Relaxed surfaces of Pt3Ni2Ag2 (I4/mmm)

Miller indices refer to the conventional cell with roughly a = 2.8 Å, c = 26.6 Å. A slab's termination, or an adsorbate's site, needn't be the most stable one. Unless it was free, the lattice is the bulk crystal's, which may come from another functional.

A (001) slab (4 Ag, 4 Ni and 6 Pt atoms), relaxed in r2SCAN:
14
Lattice="2.7634 0 0 0 2.7634 0 0 0 38.8828" pbc="T T F"
Ag 1.382 1.382 7.215
Pt 0 0 9.318
Ni 1.382 1.382 11.017
Pt 0 0 12.769
Ni 1.382 1.382 14.526
Pt 0 0 16.22
Ag 1.382 1.382 18.352
Ag 0 0 20.531
Pt 1.382 1.382 22.663
Ni 0 0 24.357
Pt 1.382 1.382 26.114
Ni 0 0 27.866
Pt 1.382 1.382 29.565
Ag 0 0 31.667
